Relaxed structures from a DFT study of Cd on B's site at the coherent twin boundary on (111) in BP (F-43m); a rotation twin

They can include metastable forms, forms that only their symmetry keeps from distorting, and reference structures, such as a clean host or a free molecule. Many lattices were held, and may come from another functional. Learned potentials proposed many of the starting structures, and made any amorphous part.

A periodic cell with the fault and no guest (BP), relaxed in r2SCAN:
{"group": "P6_3mc", "cell": {"a": 3.205, "c": 68.078}, "sites": [["B", "2a", 0, 0, 0.0381], ["B", "2a", 0, 0, 0.1534], ["B", "2a", 0, 0, 0.3075], ["B", "2a", 0, 0, 0.4228], ["B", "2b", "1/3", "2/3", 0.0765], ["B", "2b", "1/3", "2/3", 0.1918], ["B", "2b", "1/3", "2/3", 0.2691], ["B", "2b", "1/3", "2/3", 0.3843], ["B", "2b", "1/3", "2/3", 0.4996], ["B", "2b", "1/3", "2/3", 0.615], ["B", "2b", "1/3", "2/3", 0.7302], ["B", "2b", "1/3", "2/3", 0.8459], ["B", "2b", "1/3", "2/3", 0.9612], ["P", "2a", 0, 0, 0.0669], ["P", "2a", 0, 0, 0.1822], ["P", "2a", 0, 0, 0.3363], ["P", "2a", 0, 0, 0.4516], ["P", "2b", "1/3", "2/3", 0.1053], ["P", "2b", "1/3", "2/3", 0.2206], ["P", "2b", "1/3", "2/3", 0.2979], ["P", "2b", "1/3", "2/3", 0.4132], ["P", "2b", "1/3", "2/3", 0.5285], ["P", "2b", "1/3", "2/3", 0.6438], ["P", "2b", "1/3", "2/3", 0.7594], ["P", "2b", "1/3", "2/3", 0.8747], ["P", "2b", "1/3", "2/3", 0.99]]}

A periodic cell with the fault and a point defect at one site (167 B, 1 Cd and 168 P atoms, charge -1), relaxed in r2SCAN:
336
Lattice="9.6139 -5.5506 0 0 11.1011 0 0 0 36.678" pbc="T T T"
P 4.794 -2.769 1.907
P 8.008 -2.776 1.921
P 0 -0.001 1.931
P 3.206 0.002 1.921
P 6.409 -0.001 1.926
P 1.606 2.774 1.921
P 4.82 2.782 1.907
P 8.014 2.771 1.921
P 0 5.535 1.907
P 3.205 5.55 1.926
P 6.408 5.553 1.921
P 1.6 8.322 1.921
B 6.387 -3.688 2.547
B 3.227 1.862 2.547
B 0 7.374 2.547
B 1.604 -0.927 2.581
B 4.804 -0.923 2.575
B 8.011 -0.93 2.575
B 0 1.851 2.581
B 6.413 1.851 2.575
B 1.603 4.621 2.575
B 4.81 4.627 2.575
B 8.01 4.624 2.581
B 3.201 7.401 2.575
P 6.384 -3.686 4.494
P 1.604 -0.927 4.547
P 4.805 -0.922 4.541
P 8.009 -0.93 4.541
P 6.414 1.85 4.541
P 0 1.851 4.547
P 3.23 1.864 4.494
P 1.605 4.621 4.541
P 4.809 4.629 4.541
P 8.01 4.624 4.547
P 0 7.371 4.494
P 3.2 7.4 4.541
B 7.963 -4.598 5.142
B 1.651 0.952 5.142
B 0 9.194 5.142
B 3.205 -1.851 5.199
B 6.402 -1.847 5.193
B 4.815 0.929 5.193
B 8.012 0.916 5.193
B 0 3.7 5.199
B 3.212 3.704 5.193
B 6.409 3.7 5.199
B 1.602 6.466 5.193
B 4.8 6.48 5.193
P 7.742 -4.47 7.056
P 1.872 1.08 7.056
P 0 8.94 7.056
P 3.197 -1.846 7.166
P 6.377 -1.811 7.169
P 4.857 0.933 7.169
P 7.993 0.877 7.169
P 0 3.692 7.166
P 3.237 3.74 7.169
P 6.416 3.704 7.166
P 1.62 6.428 7.169
P 4.756 6.483 7.169
B 4.797 -2.77 7.819
B 7.956 -2.715 7.815
B 3.285 0.018 7.815
B 6.409 0 7.819
B 7.987 2.697 7.815
B 1.658 2.836 7.815
B 4.817 2.781 7.819
B 0 5.539 7.819
B 3.205 5.55 7.819
B 6.329 5.568 7.815
B 1.627 8.248 7.815
Cd 0 0 7.856
P 4.804 -2.773 9.811
P 8.004 -2.778 9.813
P 3.205 0.009 9.813
P 6.409 0.001 9.813
P 1.61 2.772 9.813
P 4.81 2.778 9.811
P 8.018 2.771 9.813
P 0 5.548 9.811
P 3.205 5.551 9.813
P 6.409 5.56 9.813
P 1.595 8.322 9.813
P 0 0.001 10.164
B 3.201 -1.848 10.468
B 6.407 -1.85 10.479
B 4.807 0.927 10.479
B 8.012 0.925 10.479
B 0 3.698 10.468
B 3.206 3.701 10.479
B 6.412 3.703 10.468
B 1.601 6.475 10.479
B 4.806 6.478 10.479
B 7.979 -4.606 10.553
B 1.635 0.945 10.553
B 0 9.214 10.553
P 3.203 -1.848 12.435
P 6.405 -1.848 12.444
P 4.809 0.93 12.444
P 8.013 0.922 12.444
P 0 3.7 12.435
P 3.209 3.702 12.444
P 6.411 3.703 12.435
P 1.6 6.473 12.444
P 4.804 6.481 12.444
P 7.978 -4.605 12.486
P 1.635 0.946 12.486
P 0 9.214 12.486
B 6.389 -3.687 13.131
B 1.606 -0.926 13.106
B 4.805 -0.921 13.094
B 8.01 -0.927 13.094
B 0 1.856 13.106
B 3.224 1.863 13.131
B 6.412 1.852 13.094
B 1.603 4.624 13.094
B 4.809 4.629 13.094
B 8.008 4.625 13.106
B 0 7.379 13.131
B 3.201 7.403 13.095
P 6.397 -3.692 15.078
P 1.605 -0.925 15.063
P 4.805 -0.922 15.058
P 8.012 -0.925 15.058
P 0 1.855 15.063
P 3.217 1.859 15.078
P 6.411 1.853 15.058
P 1.602 4.625 15.058
P 4.809 4.628 15.058
P 8.009 4.626 15.063
P 0 7.388 15.078
P 3.203 7.404 15.058
B 4.799 -2.769 15.725
B 8.009 -2.772 15.719
B 0 0.002 15.714
B 3.207 0.003 15.719
B 6.409 0.002 15.712
B 1.605 2.778 15.719
B 4.814 2.781 15.725
B 8.012 2.774 15.719
B 0 5.544 15.725
B 3.204 5.552 15.712
B 6.407 5.554 15.719
B 1.602 8.325 15.719
P 4.802 -2.771 17.68
P 8.011 -2.773 17.677
P 0 0.002 17.674
P 3.205 0.002 17.677
P 6.409 0.002 17.673
P 1.603 2.778 17.677
P 4.812 2.78 17.68
P 8.011 2.777 17.677
P 0 5.547 17.68
P 3.205 5.553 17.673
P 6.408 5.553 17.677
P 1.603 8.327 17.677
B 8.011 -4.623 18.329
B 3.203 -1.847 18.335
B 6.408 -1.847 18.33
B 1.602 0.927 18.329
B 4.808 0.928 18.33
B 8.011 0.926 18.33
B 0 3.7 18.335
B 3.206 3.703 18.33
B 6.411 3.703 18.335
B 1.602 6.476 18.33
B 4.805 6.478 18.33
B 0 9.253 18.329
P 8.012 -4.624 20.289
P 3.203 -1.847 20.291
P 6.409 -1.848 20.289
P 1.602 0.927 20.288
P 4.808 0.927 20.289
P 8.011 0.926 20.289
P 0 3.701 20.291
P 3.205 3.703 20.289
P 6.41 3.703 20.291
P 1.603 6.477 20.289
P 4.806 6.478 20.289
P 0 9.253 20.288
B 6.409 -3.698 20.942
B 1.601 -0.923 20.943
B 4.807 -0.923 20.943
B 8.011 -0.923 20.943
B 0 1.851 20.943
B 3.205 1.852 20.942
B 6.409 1.852 20.943
B 1.602 4.627 20.943
B 4.807 4.628 20.943
B 8.012 4.628 20.944
B 0 7.402 20.941
B 3.204 7.403 20.943
P 6.409 -3.699 22.901
P 1.602 -0.923 22.902
P 4.807 -0.923 22.901
P 8.011 -0.923 22.901
P 0 1.851 22.902
P 3.205 1.852 22.901
P 6.409 1.852 22.901
P 1.602 4.627 22.901
P 4.807 4.627 22.901
P 8.012 4.627 22.902
P 0 7.402 22.901
P 3.204 7.402 22.901
B 4.807 -2.774 23.554
B 8.011 -2.774 23.554
B 0 0.002 23.556
B 3.204 0.002 23.554
B 6.409 0.002 23.555
B 1.602 2.777 23.554
B 4.807 2.777 23.554
B 8.012 2.777 23.554
B 0 5.552 23.554
B 3.204 5.552 23.555
B 6.409 5.552 23.554
B 1.602 8.327 23.554
P 4.807 -2.774 25.512
P 8.011 -2.774 25.512
P 0 0.001 25.513
P 3.205 0.001 25.512
P 6.409 0.001 25.512
P 1.602 2.776 25.512
P 4.807 2.777 25.512
P 8.012 2.776 25.512
P 0 5.552 25.512
P 3.205 5.552 25.512
P 6.409 5.552 25.512
P 1.602 8.327 25.512
B 8.011 -4.624 26.166
B 3.204 -1.849 26.166
B 6.409 -1.849 26.166
B 1.602 0.926 26.166
B 4.807 0.926 26.166
B 8.012 0.926 26.166
B 0 3.701 26.166
B 3.205 3.701 26.166
B 6.409 3.702 26.166
B 1.602 6.477 26.166
B 4.807 6.477 26.166
B 0 9.252 26.166
P 8.011 -4.625 28.148
P 6.409 -1.85 28.149
P 3.205 -1.85 28.149
P 1.602 0.925 28.148
P 4.807 0.925 28.149
P 8.012 0.925 28.149
P 0 3.701 28.149
P 3.205 3.701 28.149
P 6.409 3.701 28.149
P 1.602 6.476 28.149
P 4.807 6.476 28.149
P 0 9.251 28.148
B 4.807 -2.775 28.806
B 8.012 -2.775 28.806
B 0 0 28.805
B 3.205 0 28.806
B 6.409 0 28.806
B 1.602 2.775 28.806
B 4.807 2.776 28.806
B 8.012 2.775 28.806
B 0 5.551 28.806
B 3.205 5.551 28.806
B 6.409 5.551 28.806
B 1.602 8.326 28.806
P 4.807 -2.776 30.763
P 8.012 -2.776 30.763
P 0 0 30.761
P 3.205 0 30.763
P 6.409 0 30.762
P 1.602 2.775 30.763
P 4.807 2.775 30.763
P 8.012 2.775 30.763
P 0 5.55 30.763
P 3.205 5.55 30.762
P 6.409 5.55 30.763
P 1.602 8.325 30.763
B 6.409 -3.701 31.415
B 1.602 -0.925 31.414
B 4.807 -0.925 31.414
B 8.011 -0.926 31.414
B 0 1.849 31.414
B 3.205 1.85 31.415
B 6.409 1.85 31.414
B 1.603 4.625 31.414
B 4.807 4.625 31.414
B 8.013 4.625 31.414
B 0 7.4 31.415
B 3.205 7.4 31.414
P 6.409 -3.701 33.376
P 1.601 -0.925 33.373
P 4.807 -0.926 33.374
P 8.011 -0.926 33.374
P 0 1.848 33.373
P 3.205 1.849 33.376
P 6.41 1.849 33.374
P 1.603 4.624 33.374
P 4.807 4.625 33.374
P 8.013 4.625 33.373
P 0 7.4 33.376
P 3.204 7.4 33.374
B 8.012 -4.627 34.027
B 6.409 -1.851 34.026
B 3.203 -1.85 34.022
B 1.602 0.924 34.027
B 4.808 0.924 34.026
B 8.011 0.924 34.026
B 0 3.697 34.022
B 3.205 3.7 34.026
B 6.412 3.701 34.022
B 1.603 6.474 34.026
B 4.807 6.475 34.026
B 0 9.251 34.027
P 8.012 -4.627 35.989
P 6.408 -1.851 35.987
P 3.201 -1.849 35.98
P 1.602 0.924 35.989
P 4.808 0.925 35.987
P 8.012 0.922 35.987
P 0 3.695 35.98
P 3.206 3.7 35.987
P 6.413 3.701 35.98
P 1.602 6.473 35.987
P 4.806 6.476 35.987
P 0 9.25 35.989
B 4.799 -2.772 36.63
B 8.012 -2.776 36.637
B 0 -0.001 36.644
B 3.205 -0.001 36.637
B 6.409 -0.001 36.641
B 1.602 2.774 36.637
B 4.815 2.779 36.63
B 8.011 2.774 36.637
B 0 5.54 36.63
B 3.205 5.55 36.641
B 6.409 5.549 36.637
B 1.603 8.325 36.637

A periodic cell with the fault and a point defect at one site (167 B, 1 Cd and 168 P atoms, charge -1), relaxed in r2SCAN:
336
Lattice="9.6139 -5.5506 0 0 11.1011 0 0 0 36.678" pbc="T T T"
P 4.805 -2.775 1.921
P 8.01 -2.774 1.924
P 0 0 1.927
P 3.205 0 1.927
P 6.408 0.002 1.921
P 1.602 2.776 1.927
P 4.808 2.776 1.924
P 8.013 2.776 1.921
P -0.001 5.549 1.921
P 3.205 5.549 1.921
P 6.41 5.552 1.921
P 1.602 8.325 1.924
B 6.406 -3.698 2.572
B 1.602 -0.925 2.579
B 4.808 -0.925 2.575
B 8.008 -0.923 2.572
B 0 1.851 2.579
B 3.205 1.851 2.579
B 6.413 1.853 2.572
B 1.602 4.627 2.575
B 4.811 4.628 2.572
B 8.011 4.625 2.575
B 0 7.397 2.572
B 3.204 7.397 2.572
P 6.404 -3.697 4.53
P 9.612 -3.699 4.541
P 4.809 -0.926 4.536
P 8.006 -0.922 4.531
P 3.207 1.852 4.541
P 6.415 1.854 4.531
P 1.603 4.628 4.536
P 4.813 4.629 4.531
P 8.01 4.625 4.536
P 0 7.395 4.531
P 3.204 7.394 4.53
P 1.602 10.174 4.541
B 6.409 -1.849 5.193
B 9.604 -1.842 5.178
B 1.603 0.926 5.202
B 4.819 0.93 5.178
B 8.012 0.926 5.188
B 3.215 3.709 5.178
B 6.41 3.701 5.193
B 9.612 3.688 5.178
B 1.602 6.475 5.193
B 4.807 6.476 5.188
B 8 6.481 5.177
B 3.207 9.238 5.177
P 9.606 -1.833 7.131
P 4.826 0.924 7.131
P 3.214 3.718 7.131
P 9.604 3.685 7.131
P 7.993 6.475 7.131
P 3.215 9.235 7.13
P 6.413 -1.852 7.161
P 1.603 0.925 7.168
P 8.012 0.925 7.153
P 6.406 3.699 7.161
P 1.603 6.48 7.161
P 4.807 6.476 7.153
B 8.018 -2.778 7.806
B 3.251 -0.026 7.753
B 6.42 0 7.817
B 9.609 0.01 7.817
B 1.603 2.829 7.753
B 4.801 2.772 7.806
B 8.006 2.766 7.817
B 9.569 5.524 7.753
B 3.21 5.561 7.817
B 6.399 5.55 7.817
B 1.603 8.333 7.806
B 4.813 8.317 7.817
P 3.486 -0.162 9.676
P 1.603 3.1 9.677
P 9.334 5.389 9.676
P 8.017 -2.778 9.798
P 6.461 -0.002 9.814
P 9.59 0.046 9.814
P 7.984 2.733 9.814
P 4.802 2.772 9.798
P 6.358 5.548 9.814
P 3.229 5.597 9.814
P 1.603 8.332 9.798
P 4.835 8.283 9.814
B 6.418 -1.854 10.461
B 9.586 -1.778 10.455
Cd 1.603 0.926 10.481
B 4.883 0.913 10.455
B 8.011 0.926 10.473
B 9.566 3.641 10.455
B 6.401 3.696 10.461
B 3.233 3.772 10.455
B 1.603 6.485 10.46
B 4.807 6.476 10.473
B 7.936 6.464 10.455
B 3.253 9.192 10.455
P 6.415 -1.853 12.429
P 3.208 -1.849 12.43
P 4.807 0.922 12.43
P 8.012 0.925 12.437
P 0.003 3.702 12.431
P 3.202 3.702 12.431
P 6.404 3.697 12.429
P 9.611 3.702 12.43
P 1.603 6.483 12.428
P 4.807 6.476 12.437
P 8.012 6.473 12.431
P 1.603 0.925 12.784
B 6.412 -3.702 13.092
B 4.811 -0.927 13.086
B 8.015 -0.926 13.092
B 6.407 1.849 13.092
B 1.603 4.631 13.087
B 4.804 4.625 13.092
B 8.008 4.623 13.086
B 0 7.404 13.092
B 3.205 7.404 13.092
B 9.58 -3.68 13.164
B 3.239 1.87 13.164
B 1.602 10.136 13.164
P 6.408 -3.698 15.061
P 9.579 -3.68 15.101
P 4.808 -0.926 15.053
P 8.009 -0.925 15.061
P 3.24 1.871 15.101
P 6.41 1.853 15.06
P 1.603 4.627 15.054
P 4.81 4.626 15.061
P 8.01 4.625 15.053
P 0.002 7.399 15.061
P 3.203 7.399 15.06
P 1.602 10.136 15.101
B 4.805 -2.775 15.712
B 7.992 -2.764 15.75
B 3.209 -0.002 15.72
B 6.409 0.002 15.712
B 9.613 -0.001 15.712
B 1.602 2.781 15.72
B 4.827 2.787 15.75
B 8.013 2.775 15.712
B 3.206 5.55 15.712
B 9.61 5.548 15.72
B 6.41 5.552 15.712
B 1.602 8.303 15.75
P 4.806 -2.774 17.676
P 7.999 -2.768 17.695
P 3.207 -0.001 17.679
P 6.408 0.001 17.676
P 1.602 2.779 17.679
P 4.819 2.783 17.696
P 8.012 2.776 17.676
P 0 5.55 17.676
P 3.205 5.55 17.676
P 9.611 5.549 17.679
P 6.41 5.551 17.676
P 1.602 8.312 17.695
B 8.009 -4.624 18.335
B 6.402 -1.846 18.343
B 9.611 -1.849 18.335
B 1.602 0.925 18.329
B 4.809 0.927 18.336
B 8.011 0.925 18.33
B 3.207 3.702 18.335
B 6.416 3.705 18.343
B 1.602 6.467 18.343
B 4.807 6.476 18.33
B 0 9.249 18.335
B 3.204 9.248 18.336
P 8.01 -4.625 20.294
P 3.205 -1.85 20.294
P 6.404 -1.847 20.298
P 1.602 0.926 20.29
P 4.807 0.925 20.294
P 8.011 0.926 20.29
P -0.001 3.702 20.294
P 3.204 3.702 20.294
P 6.413 3.703 20.298
P 1.602 6.471 20.298
P 4.806 6.476 20.29
P -0.001 9.251 20.294
B 6.407 -3.699 20.947
B 1.602 -0.925 20.946
B 8.01 -0.924 20.947
B -0.001 1.851 20.946
B 3.204 1.851 20.946
B 6.41 1.851 20.947
B 4.807 4.627 20.947
B -0.001 7.4 20.947
B 3.204 7.4 20.947
B 4.804 -0.924 20.952
B 1.602 4.624 20.951
B 8.013 4.627 20.952
P 6.408 -3.7 22.906
P 1.602 -0.924 22.905
P 4.805 -0.924 22.908
P 8.01 -0.924 22.906
P -0.001 1.851 22.905
P 3.204 1.851 22.905
P 6.409 1.851 22.906
P 1.602 4.625 22.908
P 4.807 4.626 22.906
P 8.012 4.627 22.908
P -0.001 7.401 22.906
P 3.204 7.401 22.906
B 4.806 -2.775 23.56
B 8.011 -2.775 23.558
B 0 0.001 23.56
B 3.203 0.001 23.56
B 6.408 0.001 23.56
B 1.602 2.775 23.56
B 4.806 2.776 23.558
B 8.011 2.776 23.56
B -0.001 5.551 23.56
B 3.204 5.55 23.56
B 6.409 5.551 23.56
B 1.602 8.326 23.558
P 4.806 -2.775 25.517
P 8.011 -2.775 25.516
P 0 0.001 25.517
P 3.203 0.001 25.517
P 6.409 0.001 25.517
P 1.602 2.775 25.517
P 4.806 2.776 25.516
P 8.011 2.776 25.517
P -0.001 5.551 25.517
P 3.204 5.551 25.517
P 6.408 5.551 25.517
P 1.602 8.326 25.516
B 8.011 -4.625 26.171
B 3.204 -1.85 26.171
B 6.408 -1.85 26.171
B 1.602 0.925 26.173
B 4.806 0.926 26.171
B 8.011 0.925 26.172
B -0.001 3.7 26.171
B 3.204 3.7 26.171
B 6.409 3.701 26.171
B 1.601 6.476 26.171
B 4.806 6.476 26.172
B -0.001 9.251 26.171
P 8.011 -4.625 28.153
P 3.204 -1.85 28.153
P 6.408 -1.85 28.153
P 9.613 -1.85 28.153
P 1.602 0.925 28.154
P 4.806 0.926 28.153
P 8.011 0.925 28.154
P 3.204 3.701 28.153
P 6.408 3.701 28.153
P 1.601 6.476 28.153
P 4.806 6.476 28.154
P -0.001 9.251 28.153
B 4.806 -2.775 28.811
B 8.011 -2.775 28.811
B -0.001 0 28.811
B 3.204 0 28.811
B 6.408 0 28.811
B 1.602 2.776 28.811
B 4.806 2.776 28.811
B 8.011 2.776 28.811
B -0.001 5.551 28.811
B 3.204 5.551 28.811
B 6.409 5.551 28.811
B 1.602 8.326 28.811
P 4.806 -2.775 30.767
P 8.011 -2.775 30.767
P -0.001 0 30.767
P 3.204 0 30.767
P 6.408 0 30.767
P 1.601 2.776 30.767
P 4.806 2.776 30.767
P 8.011 2.776 30.767
P -0.001 5.551 30.768
P 3.204 5.551 30.767
P 6.409 5.551 30.768
P 1.602 8.326 30.767
B 6.409 -3.7 31.419
B 1.602 -0.924 31.419
B 4.806 -0.925 31.42
B 8.011 -0.925 31.419
B 0 1.85 31.419
B 3.204 1.851 31.419
B 6.409 1.851 31.419
B 1.602 4.626 31.42
B 4.806 4.626 31.419
B 8.011 4.626 31.42
B -0.001 7.401 31.419
B 3.204 7.401 31.419
P 6.409 -3.7 33.378
P 1.602 -0.924 33.378
P 4.806 -0.925 33.379
P 8.011 -0.925 33.379
P 0 1.85 33.378
P 3.204 1.85 33.378
P 6.409 1.851 33.379
P 1.602 4.626 33.379
P 4.806 4.626 33.379
P 8.011 4.626 33.379
P 0 7.401 33.378
P 3.204 7.401 33.379
B 8.012 -4.625 34.03
B 3.204 -1.849 34.03
B 6.409 -1.85 34.031
B 1.602 0.926 34.032
B 4.806 0.926 34.03
B 8.011 0.926 34.03
B 0 3.7 34.03
B 3.204 3.7 34.03
B 6.409 3.701 34.03
B 1.602 6.476 34.03
B 4.807 6.476 34.03
B 0 9.252 34.03
P 8.012 -4.625 35.99
P 3.204 -1.849 35.99
P 6.409 -1.85 35.99
P 1.602 0.925 35.992
P 4.806 0.926 35.99
P 8.011 0.925 35.989
P 0 3.7 35.99
P 3.204 3.7 35.99
P 6.409 3.701 35.99
P 1.602 6.476 35.99
P 4.807 6.476 35.989
P 0 9.252 35.99
B 4.806 -2.775 36.64
B 8.011 -2.775 36.642
B 0 0 36.643
B 3.204 0 36.643
B 6.408 0.001 36.64
B 1.602 2.775 36.643
B 4.807 2.776 36.642
B 8.013 2.776 36.64
B 0 5.55 36.64
B 3.205 5.55 36.64
B 6.41 5.552 36.64
B 1.602 8.326 36.642
